Relaxed surfaces of La2Pt3Si (R-3m)

Miller indices refer to the conventional cell with roughly a = 5.8 Å, c = 12.1 Å. A slab's termination, or an adsorbate's site, needn't be the most stable one. Unless it was free, the lattice is the bulk crystal's, which may come from another functional.

A (0001) slab with Pt3 beyond the crystal's formula (6 La, 12 Pt and 3 Si atoms), relaxed in r2SCAN:
21
Lattice="5.6616 0 0 -2.8308 4.9031 0 0 0 28.2735" pbc="T T F"
Pt 2.831 0.001 8.129
Pt 1.416 2.451 8.129
Pt 4.245 2.451 8.129
La 0 0 8.929
Si 2.831 1.634 10.089
La 0 3.269 10.571
Pt 1.397 0.806 11.985
Pt 4.265 0.806 11.985
Pt 2.831 3.29 11.985
La 0 3.269 13.645
Si 0 0 14.137
La 2.831 1.634 14.629
Pt 0 1.613 16.289
Pt -1.434 4.097 16.289
Pt 1.434 4.097 16.289
La 2.831 1.634 17.702
Si 0 3.269 18.185
La 0 0 19.344
Pt -1.415 2.452 20.144
Pt 1.415 2.452 20.144
Pt 0 4.902 20.144

A (0001) slab with Pt3 beyond the crystal's formula (6 La, 12 Pt and 3 Si atoms), relaxed in r2SCAN:
21
Lattice="5.6616 0 0 -2.8308 4.9031 0 0 0 31.3338" pbc="T T F"
La 0 0 8.951
Pt 2.831 0.017 9.709
Pt 1.43 2.443 9.709
Pt 4.232 2.443 9.709
Si 2.831 1.634 11.648
La 0 3.269 12.068
Pt 1.399 0.807 13.562
Pt 4.263 0.807 13.562
Pt 2.831 3.288 13.562
La 0 3.269 15.189
Si 0 0 15.667
La 2.831 1.634 16.145
Pt 0 1.615 17.772
Pt -1.432 4.096 17.772
Pt 1.432 4.096 17.772
La 2.831 1.634 19.266
Si 0 3.269 19.685
Pt -1.401 2.46 21.625
Pt 1.401 2.46 21.625
Pt 0 4.886 21.625
La 0 0 22.382

A (0001) slab with Pt4 beyond the crystal's formula (12 La, 22 Pt and 6 Si atoms), relaxed in r2SCAN:
40
Lattice="5.6616 0 0 0 9.8062 0 0 0 28.2735" pbc="T T F"
Pt 1.424 2.458 8.175
Pt 4.245 2.467 8.156
Pt 0.11 4.917 8.202
Pt 1.397 7.341 8.206
Pt 2.691 9.788 8.166
La 5.516 9.716 8.744
La 2.963 4.995 8.807
Si 2.839 1.642 10.097
Si 0.069 6.487 10.154
La 0.043 3.236 10.593
La 2.822 8.183 10.568
Pt 1.407 0.797 11.981
Pt 4.281 0.789 11.959
Pt 2.85 3.284 11.986
Pt 1.47 5.699 11.996
Pt 4.232 5.699 11.976
Pt 0.005 8.201 11.963
La 5.659 3.282 13.679
La 2.826 8.162 13.671
Si 5.66 0.004 14.113
Si 2.832 4.899 14.161
La 2.834 1.621 14.595
La 0.005 6.548 14.603
Pt 5.643 1.619 16.288
Pt 1.423 4.106 16.293
Pt 4.211 4.114 16.314
Pt 2.826 6.508 16.311
Pt 1.361 9.01 16.278
Pt 4.261 9.01 16.298
La 2.788 1.667 17.68
La 0.009 6.526 17.706
Si 2.762 8.222 18.119
Si 5.653 3.261 18.177
La 2.976 4.993 19.529
La 5.529 9.714 19.467
Pt 1.407 2.445 20.098
Pt 4.247 2.436 20.117
Pt 0.139 4.922 20.108
Pt 1.434 7.368 20.067
Pt 2.72 9.792 20.072

A (0001) slab (16 La, 24 Pt and 8 Si atoms), relaxed in r2SCAN:
48
Lattice="5.6616 0 0 0 9.8062 0 0 0 32.4847" pbc="T T F"
Si 0 0.025 8.261
La 2.831 1.692 8.338
La 0 6.457 8.422
Pt 0 1.754 9.906
Pt 1.411 4.104 9.944
Pt 4.25 4.104 9.944
Pt 2.831 6.509 9.949
Pt 1.473 8.907 9.888
Pt 4.189 8.907 9.888
La 2.831 1.606 11.427
La 0 6.561 11.498
Si 0 3.266 12.167
Si 2.831 8.184 12.183
La 0 0.025 12.484
La 2.831 4.89 12.501
Pt 2.831 0.004 14.137
Pt 1.426 2.449 14.135
Pt 4.236 2.449 14.135
Pt 0 4.901 14.152
Pt 1.414 7.347 14.152
Pt 4.248 7.347 14.152
La 0 9.787 15.626
La 2.831 4.919 15.666
Si 2.831 1.626 16.242
Si 0 6.546 16.243
La 0 3.253 16.819
La 2.831 8.191 16.858
Pt 1.417 0.825 18.333
Pt 4.244 0.825 18.333
Pt 2.831 3.27 18.333
Pt 1.405 5.723 18.35
Pt 4.257 5.723 18.35
Pt 0 8.167 18.348
La 0 3.282 19.984
La 2.831 8.147 20.001
Si 2.831 4.906 20.318
Si 0 9.794 20.302
La 2.831 1.611 20.986
La 0 6.566 21.058
Pt 0 1.663 22.536
Pt 1.42 4.068 22.541
Pt 4.242 4.068 22.541
Pt 2.831 6.418 22.579
Pt 1.358 9.071 22.597
Pt 4.304 9.071 22.597
La 2.831 1.714 24.063
La 0 6.48 24.147
Si 2.831 8.146 24.224

A (0001) slab with La2Pt2 beyond the crystal's formula (14 La, 20 Pt and 6 Si atoms), relaxed in r2SCAN:
40
Lattice="5.6616 0 0 0 9.8062 0 0 0 32.4847" pbc="T T F"
La 2.831 6.836 9.459
La 0 9.54 9.484
Pt 2.831 9.564 9.951
Si 0 6.542 10.35
La 0 3.448 10.498
Pt 1.387 0.947 12.031
Pt 4.274 0.947 12.031
Pt 2.831 3.288 12.093
Pt 1.443 5.65 12.094
Pt 4.219 5.65 12.094
Pt 0 8.237 12.149
La 2.831 8.231 13.161
La 0 3.257 13.642
Si 2.831 4.97 14.249
Si 0 9.751 14.253
La 2.831 1.586 14.658
La 0 6.554 14.71
Pt 0 1.634 16.242
Pt 2.831 6.537 16.242
Pt 1.438 8.986 16.197
Pt 4.223 8.986 16.197
Pt 1.438 4.088 16.288
Pt 4.223 4.088 16.288
La 2.831 1.683 17.827
La 0 6.521 17.775
Si 0 3.324 18.231
Si 2.831 8.105 18.236
La 0 0.012 18.843
La 2.831 4.844 19.324
Pt 0 4.838 20.336
Pt 1.443 7.425 20.391
Pt 4.219 7.425 20.391
Pt 2.831 9.787 20.392
Pt 1.387 2.322 20.454
Pt 4.274 2.322 20.454
La 0 9.627 21.987
Si 0 6.532 22.135
Pt 2.831 3.511 22.534
La 0 3.535 23.001
La 2.831 6.239 23.026

A (0001) slab with Si beyond the crystal's formula (6 La, 9 Pt and 4 Si atoms), relaxed in r2SCAN:
19
Lattice="5.6616 0 0 -2.8308 4.9031 0 0 0 28.2735" pbc="T T F"
Si 0 0 8.227
La 2.831 1.634 8.23
Pt 0 1.699 9.905
Pt -1.36 4.054 9.905
Pt 1.36 4.054 9.905
La 2.831 1.634 11.44
Si 0 3.269 12.168
La 0 0 12.516
Pt 2.831 0 14.137
Pt -1.415 2.452 14.137
Pt 1.415 2.452 14.137
La 0 0 15.757
Si 2.831 1.634 16.105
La 0 3.269 16.833
Pt 1.471 0.849 18.368
Pt 4.191 0.849 18.368
Pt 2.831 3.205 18.368
Si 0 0 20.047
La 0 3.269 20.043

A (0001) slab with La6Pt10 beyond the crystal's formula (14 La, 22 Pt and 4 Si atoms), relaxed in r2SCAN:
40
Lattice="5.6616 0 0 0 9.8062 0 0 0 32.4847" pbc="T T F"
La 2.826 4.396 9.536
La 5.655 1.74 9.559
Pt 2.825 1.549 9.913
Pt 5.657 4.549 10.052
La 2.825 8.465 10.448
Pt 1.441 5.832 12.074
Pt 4.217 5.83 12.077
Pt 5.658 8.172 12.076
Pt 1.416 0.734 12.217
Pt 4.241 0.737 12.216
Pt 2.831 3.26 12.211
La 0.001 3.345 13.137
La 2.832 8.126 13.623
Si 2.833 4.889 14.222
Si 0.001 0.034 14.253
La 2.832 1.659 14.72
La 0.002 6.516 14.68
Pt 0.002 1.635 16.243
Pt 1.397 4.084 16.185
Pt 4.268 4.084 16.185
Pt 2.832 6.538 16.242
Pt 1.397 8.992 16.3
Pt 4.268 8.992 16.3
La 2.832 1.612 17.766
La 0.001 6.56 17.803
Si 0.002 3.236 18.232
Si 2.832 8.187 18.262
La 2.832 4.952 18.863
La 0.001 9.73 19.347
Pt 2.832 0.01 20.273
Pt 1.419 2.535 20.27
Pt 4.245 2.536 20.27
Pt 0.001 4.905 20.407
Pt 1.444 7.245 20.406
Pt 4.22 7.245 20.406
La 2.831 4.606 22.04
Pt 0.001 8.52 22.435
Pt 2.832 1.717 22.573
La 0.002 1.523 22.928
La 2.832 8.675 22.948
